Relaxed structures from a DFT study of PH3 adsorbed on hydroxylated wurtzite ZnO(10-10), with 3.0 terminal OH, 3.0 bridging OH and 3.0 H2O per nm²

They can include metastable forms and reference structures, such as a clean host or a free molecule. Learned potentials proposed many of the starting structures, and made any amorphous part.

A slab (H35O80PZn64), relaxed in r2SCAN+rVV10 with the first 88 atoms held:
180
Lattice="12.9027 0 0 0 10.3924 0 0 0 31" pbc="T T F"
H 1.854 4.167 5.003
H 8.318 4.17 5.008
H 1.847 9.373 5
H 8.319 9.37 5.009
H 6.069 4.037 5.57
H 12.515 4.037 5.569
H 6.075 9.238 5.571
H 12.517 9.236 5.568
O 1.286 4.003 5.761
O 5.088 4.026 5.765
O 7.744 4.007 5.762
O 11.533 4.026 5.764
O 1.282 9.206 5.76
O 5.092 9.226 5.764
O 7.747 9.205 5.763
O 11.533 9.224 5.76
H 4.942 3.122 6.176
H 11.389 3.121 6.174
H 4.946 8.321 6.171
H 11.388 8.32 6.169
H 1.544 2.453 6.562
H 7.999 2.456 6.565
H 1.546 7.647 6.561
H 8.002 7.651 6.565
O 4.84 1.925 7.349
O 11.291 1.925 7.347
Zn 1.596 5.087 7.326
Zn 8.048 5.091 7.327
O 4.841 7.121 7.347
O 11.292 7.121 7.347
Zn 1.595 10.286 7.326
Zn 8.048 10.287 7.33
Zn 4.858 0.016 7.388
Zn 11.307 0.016 7.384
O 1.598 1.899 7.387
O 8.049 1.902 7.389
Zn 4.857 5.213 7.388
Zn 11.308 5.212 7.388
O 1.599 7.095 7.386
O 8.051 7.097 7.39
Zn 3.285 2.573 8.286
Zn 6.37 2.577 8.334
Zn 9.738 2.574 8.288
Zn 12.822 2.575 8.333
O 3.223 4.545 8.29
O 9.675 4.546 8.292
Zn 3.287 7.769 8.285
Zn 6.372 7.772 8.333
Zn 9.739 7.77 8.288
Zn 12.823 7.772 8.332
O 3.223 9.742 8.289
O 9.676 9.742 8.292
O 0.008 4.541 8.365
O 6.46 4.542 8.366
O 0.007 9.737 8.365
O 6.46 9.737 8.367
O 3.217 1.942 10.145
O 9.669 1.943 10.146
O 3.217 7.139 10.144
O 9.669 7.139 10.147
O 0 1.941 10.18
O 6.451 1.942 10.181
Zn 0.002 5.164 10.217
Zn 3.221 5.161 10.169
Zn 6.453 5.164 10.218
Zn 9.673 5.161 10.171
O 0 7.138 10.18
O 6.451 7.138 10.181
Zn 0.001 10.359 10.217
Zn 3.221 10.357 10.169
Zn 6.452 10.36 10.218
Zn 9.673 10.357 10.171
Zn 1.617 2.58 11.08
Zn 4.825 2.575 11.082
Zn 8.068 2.58 11.08
Zn 11.278 2.576 11.082
O 1.624 4.546 11.136
O 4.824 4.545 11.131
O 8.075 4.546 11.136
O 11.277 4.545 11.132
Zn 1.617 7.777 11.079
Zn 4.826 7.771 11.081
Zn 8.068 7.777 11.08
Zn 11.279 7.772 11.082
O 1.623 9.742 11.136
O 4.824 9.74 11.131
O 8.075 9.743 11.136
O 11.276 9.74 11.132
O 1.597 1.961 12.952
O 4.842 1.958 12.954
O 8.051 1.963 12.951
O 11.298 1.961 12.958
Zn 1.606 5.19 12.989
Zn 4.838 5.184 12.983
Zn 8.059 5.191 12.988
Zn 11.295 5.184 12.985
O 1.596 7.159 12.952
O 4.84 7.156 12.956
O 8.049 7.159 12.952
O 11.296 7.156 12.957
Zn 1.608 10.385 12.99
Zn 4.838 10.378 12.984
Zn 8.06 10.387 12.988
Zn 11.296 10.38 12.985
Zn 0.001 2.579 13.922
Zn 3.217 2.582 13.874
Zn 6.448 2.58 13.91
Zn 9.67 2.585 13.871
O 0.002 4.557 13.931
O 3.219 4.555 13.902
O 6.452 4.558 13.924
O 9.673 4.557 13.901
Zn 3.215 7.778 13.878
Zn 6.447 7.776 13.912
Zn 9.669 7.781 13.872
Zn 12.901 7.777 13.919
O 0.003 9.755 13.934
O 3.22 9.75 13.905
O 6.454 9.753 13.922
O 9.674 9.754 13.902
O 3.215 1.958 15.718
O 9.662 1.963 15.72
Zn 3.296 5.184 15.749
Zn 9.749 5.195 15.745
O 3.206 7.149 15.725
O 9.661 7.159 15.721
Zn 9.752 10.39 15.746
O 0.001 1.967 15.803
O 6.448 1.964 15.785
Zn 6.38 5.186 15.783
Zn 12.835 5.187 15.791
O 6.445 7.158 15.788
O 12.895 7.16 15.797
Zn 3.3 10.387 15.753
Zn 6.382 10.384 15.78
Zn 12.84 10.386 15.795
Zn 4.817 2.63 16.699
Zn 11.265 2.632 16.692
O 1.615 4.508 16.699
O 4.831 4.54 16.732
O 8.069 4.517 16.689
O 11.278 4.544 16.735
Zn 4.812 7.824 16.695
Zn 11.264 7.838 16.695
O 1.62 9.707 16.699
O 4.836 9.731 16.727
O 8.07 9.712 16.687
O 11.283 9.745 16.736
Zn 1.633 2.5 16.776
Zn 8.069 2.511 16.751
Zn 1.621 7.703 16.764
Zn 8.069 7.706 16.753
H 1.669 5.067 17.52
H 8.116 5.071 17.513
H 1.679 10.263 17.524
H 8.117 10.265 17.511
H 4.76 0.544 17.911
H 11.17 0.55 17.92
H 4.732 5.735 17.907
H 11.16 5.757 17.905
O 1.982 1.399 18.314
O 4.609 1.446 18.318
O 8.369 1.431 18.321
O 11.008 1.454 18.322
O 1.923 6.615 18.33
O 4.588 6.639 18.32
O 8.371 6.628 18.323
O 11.018 6.657 18.32
H 3.616 1.449 18.494
H 10.02 1.46 18.502
H 3.608 6.651 18.518
H 10.034 6.67 18.513
H 12.274 4.095 19.023
H 7.789 1.591 19.069
H 1.478 1.654 19.096
H 1.359 6.797 19.086
H 7.795 6.792 19.074
P 12.843 3.461 20.158
H 11.594 3.259 20.793
H 0.207 4.685 20.823

A slab (H35O80PZn64), relaxed in r2SCAN+rVV10 with the first 88 atoms held:
180
Lattice="12.9027 0 0 0 10.3924 0 0 0 31" pbc="T T F"
H 1.854 4.167 5.003
H 8.318 4.17 5.008
H 1.847 9.373 5
H 8.319 9.37 5.009
H 6.069 4.037 5.57
H 12.515 4.037 5.569
H 6.075 9.238 5.571
H 12.517 9.236 5.568
O 1.286 4.003 5.761
O 5.088 4.026 5.765
O 7.744 4.007 5.762
O 11.533 4.026 5.764
O 1.282 9.206 5.76
O 5.092 9.226 5.764
O 7.747 9.205 5.763
O 11.533 9.224 5.76
H 4.942 3.122 6.176
H 11.389 3.121 6.174
H 4.946 8.321 6.171
H 11.388 8.32 6.169
H 1.544 2.453 6.562
H 7.999 2.456 6.565
H 1.546 7.647 6.561
H 8.002 7.651 6.565
O 4.84 1.925 7.349
O 11.291 1.925 7.347
Zn 1.596 5.087 7.326
Zn 8.048 5.091 7.327
O 4.841 7.121 7.347
O 11.292 7.121 7.347
Zn 1.595 10.286 7.326
Zn 8.048 10.287 7.33
Zn 4.858 0.016 7.388
Zn 11.307 0.016 7.384
O 1.598 1.899 7.387
O 8.049 1.902 7.389
Zn 4.857 5.213 7.388
Zn 11.308 5.212 7.388
O 1.599 7.095 7.386
O 8.051 7.097 7.39
Zn 3.285 2.573 8.286
Zn 6.37 2.577 8.334
Zn 9.738 2.574 8.288
Zn 12.822 2.575 8.333
O 3.223 4.545 8.29
O 9.675 4.546 8.292
Zn 3.287 7.769 8.285
Zn 6.372 7.772 8.333
Zn 9.739 7.77 8.288
Zn 12.823 7.772 8.332
O 3.223 9.742 8.289
O 9.676 9.742 8.292
O 0.008 4.541 8.365
O 6.46 4.542 8.366
O 0.007 9.737 8.365
O 6.46 9.737 8.367
O 3.217 1.942 10.145
O 9.669 1.943 10.146
O 3.217 7.139 10.144
O 9.669 7.139 10.147
O 0 1.941 10.18
O 6.451 1.942 10.181
Zn 0.002 5.164 10.217
Zn 3.221 5.161 10.169
Zn 6.453 5.164 10.218
Zn 9.673 5.161 10.171
O 0 7.138 10.18
O 6.451 7.138 10.181
Zn 0.001 10.359 10.217
Zn 3.221 10.357 10.169
Zn 6.452 10.36 10.218
Zn 9.673 10.357 10.171
Zn 1.617 2.58 11.08
Zn 4.825 2.575 11.082
Zn 8.068 2.58 11.08
Zn 11.278 2.576 11.082
O 1.624 4.546 11.136
O 4.824 4.545 11.131
O 8.075 4.546 11.136
O 11.277 4.545 11.132
Zn 1.617 7.777 11.079
Zn 4.826 7.771 11.081
Zn 8.068 7.777 11.08
Zn 11.279 7.772 11.082
O 1.623 9.742 11.136
O 4.824 9.74 11.131
O 8.075 9.743 11.136
O 11.276 9.74 11.132
O 1.599 1.963 12.951
O 4.846 1.96 12.958
O 8.048 1.961 12.952
O 11.294 1.958 12.954
Zn 1.607 5.191 12.988
Zn 4.842 5.184 12.984
Zn 8.057 5.19 12.989
Zn 11.291 5.184 12.984
O 1.597 7.159 12.951
O 4.843 7.156 12.956
O 8.047 7.159 12.953
O 11.292 7.156 12.957
Zn 1.608 10.386 12.988
Zn 4.843 10.38 12.984
Zn 8.059 10.385 12.991
Zn 11.29 10.378 12.985
Zn 3.218 2.584 13.872
Zn 6.452 2.579 13.921
Zn 9.669 2.582 13.873
Zn 12.899 2.58 13.911
O 0.002 4.557 13.925
O 3.221 4.557 13.902
O 6.452 4.557 13.93
O 9.671 4.555 13.901
Zn 3.217 7.781 13.873
Zn 6.449 7.777 13.918
Zn 9.666 7.778 13.878
Zn 12.899 7.776 13.914
O 9.671 9.75 13.905
O 0.003 9.753 13.924
O 3.222 9.753 13.902
O 6.453 9.755 13.933
O 3.21 1.962 15.721
O 9.667 1.957 15.717
Zn 3.297 5.195 15.745
Zn 9.747 5.184 15.748
O 9.656 7.149 15.725
O 3.209 7.159 15.722
Zn 3.301 10.389 15.746
O 6.452 1.967 15.801
O 12.899 1.963 15.786
Zn 6.384 5.186 15.789
Zn 12.831 5.186 15.784
O 6.443 7.16 15.795
O 12.895 7.158 15.791
Zn 6.388 10.386 15.794
Zn 9.751 10.386 15.754
Zn 12.833 10.383 15.782
Zn 4.814 2.632 16.692
Zn 11.268 2.629 16.699
O 1.618 4.517 16.69
O 4.827 4.544 16.735
O 8.068 4.508 16.695
O 11.282 4.539 16.732
Zn 4.812 7.838 16.695
Zn 11.262 7.823 16.698
O 1.619 9.712 16.688
O 4.831 9.746 16.737
O 8.071 9.706 16.699
O 11.287 9.73 16.728
Zn 1.618 2.51 16.752
Zn 8.084 2.499 16.774
Zn 1.617 7.705 16.755
Zn 8.07 7.702 16.764
H 1.666 5.071 17.514
H 8.118 5.066 17.518
H 1.666 10.265 17.512
H 8.128 10.261 17.524
H 11.208 0.543 17.914
H 4.721 0.551 17.922
H 11.176 5.732 17.907
H 4.713 5.757 17.906
O 1.92 1.431 18.322
O 8.429 1.399 18.314
O 11.056 1.446 18.319
O 4.559 1.456 18.323
O 1.923 6.626 18.324
O 8.364 6.609 18.328
O 11.03 6.635 18.32
O 4.57 6.657 18.321
H 10.063 1.449 18.494
H 3.571 1.462 18.503
H 10.05 6.646 18.517
H 3.586 6.67 18.514
H 5.798 4.101 19.02
H 1.341 1.591 19.072
H 7.919 1.66 19.09
H 1.347 6.788 19.076
H 7.793 6.786 19.081
P 6.387 3.455 20.138
H 5.149 3.235 20.788
H 6.656 4.671 20.82

A slab (H35O80PZn64), relaxed in r2SCAN+rVV10 with the first 88 atoms held:
180
Lattice="12.9027 0 0 0 10.3924 0 0 0 31" pbc="T T F"
H 1.854 4.167 5.003
H 8.318 4.17 5.008
H 1.847 9.373 5
H 8.319 9.37 5.009
H 6.069 4.037 5.57
H 12.515 4.037 5.569
H 6.075 9.238 5.571
H 12.517 9.236 5.568
O 1.286 4.003 5.761
O 5.088 4.026 5.765
O 7.744 4.007 5.762
O 11.533 4.026 5.764
O 1.282 9.206 5.76
O 5.092 9.226 5.764
O 7.747 9.205 5.763
O 11.533 9.224 5.76
H 4.942 3.122 6.176
H 11.389 3.121 6.174
H 4.946 8.321 6.171
H 11.388 8.32 6.169
H 1.544 2.453 6.562
H 7.999 2.456 6.565
H 1.546 7.647 6.561
H 8.002 7.651 6.565
O 4.84 1.925 7.349
O 11.291 1.925 7.347
Zn 1.596 5.087 7.326
Zn 8.048 5.091 7.327
O 4.841 7.121 7.347
O 11.292 7.121 7.347
Zn 1.595 10.286 7.326
Zn 8.048 10.287 7.33
Zn 4.858 0.016 7.388
Zn 11.307 0.016 7.384
O 1.598 1.899 7.387
O 8.049 1.902 7.389
Zn 4.857 5.213 7.388
Zn 11.308 5.212 7.388
O 1.599 7.095 7.386
O 8.051 7.097 7.39
Zn 3.285 2.573 8.286
Zn 6.37 2.577 8.334
Zn 9.738 2.574 8.288
Zn 12.822 2.575 8.333
O 3.223 4.545 8.29
O 9.675 4.546 8.292
Zn 3.287 7.769 8.285
Zn 6.372 7.772 8.333
Zn 9.739 7.77 8.288
Zn 12.823 7.772 8.332
O 3.223 9.742 8.289
O 9.676 9.742 8.292
O 0.008 4.541 8.365
O 6.46 4.542 8.366
O 0.007 9.737 8.365
O 6.46 9.737 8.367
O 3.217 1.942 10.145
O 9.669 1.943 10.146
O 3.217 7.139 10.144
O 9.669 7.139 10.147
O 0 1.941 10.18
O 6.451 1.942 10.181
Zn 0.002 5.164 10.217
Zn 3.221 5.161 10.169
Zn 6.453 5.164 10.218
Zn 9.673 5.161 10.171
O 0 7.138 10.18
O 6.451 7.138 10.181
Zn 0.001 10.359 10.217
Zn 3.221 10.357 10.169
Zn 6.452 10.36 10.218
Zn 9.673 10.357 10.171
Zn 1.617 2.58 11.08
Zn 4.825 2.575 11.082
Zn 8.068 2.58 11.08
Zn 11.278 2.576 11.082
O 1.624 4.546 11.136
O 4.824 4.545 11.131
O 8.075 4.546 11.136
O 11.277 4.545 11.132
Zn 1.617 7.777 11.079
Zn 4.826 7.771 11.081
Zn 8.068 7.777 11.08
Zn 11.279 7.772 11.082
O 1.623 9.742 11.136
O 4.824 9.74 11.131
O 8.075 9.743 11.136
O 11.276 9.74 11.132
O 11.292 1.959 12.95
O 1.602 7.158 12.949
O 1.622 1.966 12.961
O 4.837 1.961 12.967
O 8.048 1.963 12.952
Zn 1.613 5.19 12.986
Zn 4.834 5.181 12.985
Zn 8.06 5.194 12.985
Zn 11.29 5.187 12.982
O 4.838 7.157 12.957
O 8.047 7.163 12.952
O 11.291 7.157 12.956
Zn 1.608 10.389 12.986
Zn 4.841 10.38 12.987
Zn 8.053 10.387 12.99
Zn 11.284 10.379 12.981
Zn 0.003 2.59 13.887
Zn 3.227 2.565 13.929
Zn 6.449 2.578 13.918
Zn 9.669 2.586 13.869
O 3.217 4.536 13.899
O 0.002 4.565 13.92
O 6.455 4.554 13.913
O 9.672 4.558 13.901
Zn 0 7.769 13.913
Zn 3.215 7.794 13.876
Zn 6.446 7.788 13.909
Zn 9.667 7.782 13.874
O 12.9 9.745 13.903
O 3.219 9.768 13.913
O 6.452 9.765 13.941
O 9.667 9.754 13.905
O 0.002 1.963 15.746
O 9.668 1.96 15.717
Zn 3.278 5.19 15.735
Zn 9.755 5.196 15.745
O 3.196 7.152 15.714
O 9.662 7.16 15.723
Zn 9.748 10.389 15.748
O 3.251 1.962 15.818
O 6.457 1.971 15.803
Zn 6.391 5.194 15.764
Zn 12.838 5.183 15.783
O 6.456 7.164 15.78
O 12.896 7.152 15.788
Zn 3.289 10.377 15.774
Zn 6.364 10.39 15.812
Zn 12.828 10.386 15.751
Zn 11.289 2.633 16.667
O 1.615 4.497 16.696
O 8.07 4.526 16.688
O 11.284 4.54 16.729
O 4.829 4.565 16.686
Zn 4.812 7.803 16.681
Zn 11.272 7.828 16.694
O 1.597 9.699 16.666
O 4.822 9.707 16.718
O 8.069 9.721 16.709
O 11.286 9.738 16.719
Zn 1.604 2.495 16.788
Zn 8.092 2.521 16.756
Zn 4.848 2.628 16.757
Zn 1.617 7.704 16.766
Zn 8.072 7.705 16.753
H 1.663 5.063 17.515
H 8.118 5.087 17.509
H 8.127 10.238 17.547
H 1.549 10.279 17.483
H 11.236 0.534 17.87
H 4.726 5.724 17.858
H 11.181 5.74 17.909
O 1.549 1.343 18.32
O 11.114 1.439 18.294
O 8.467 1.493 18.347
O 1.93 6.596 18.312
O 4.597 6.617 18.304
O 8.371 6.625 18.324
O 11.033 6.644 18.318
H 4.221 10.192 18.297
H 10.129 1.469 18.483
H 3.618 6.641 18.505
H 10.053 6.656 18.513
H 2.986 0.538 18.93
H 0.757 1.445 18.858
O 3.867 0.164 19.141
P 5.182 2.396 19.105
H 1.383 6.778 19.081
H 7.79 6.793 19.07
H 8.077 1.766 19.18
H 5.964 3.53 19.467
H 5.921 1.415 19.777
H 4.112 2.619 19.983
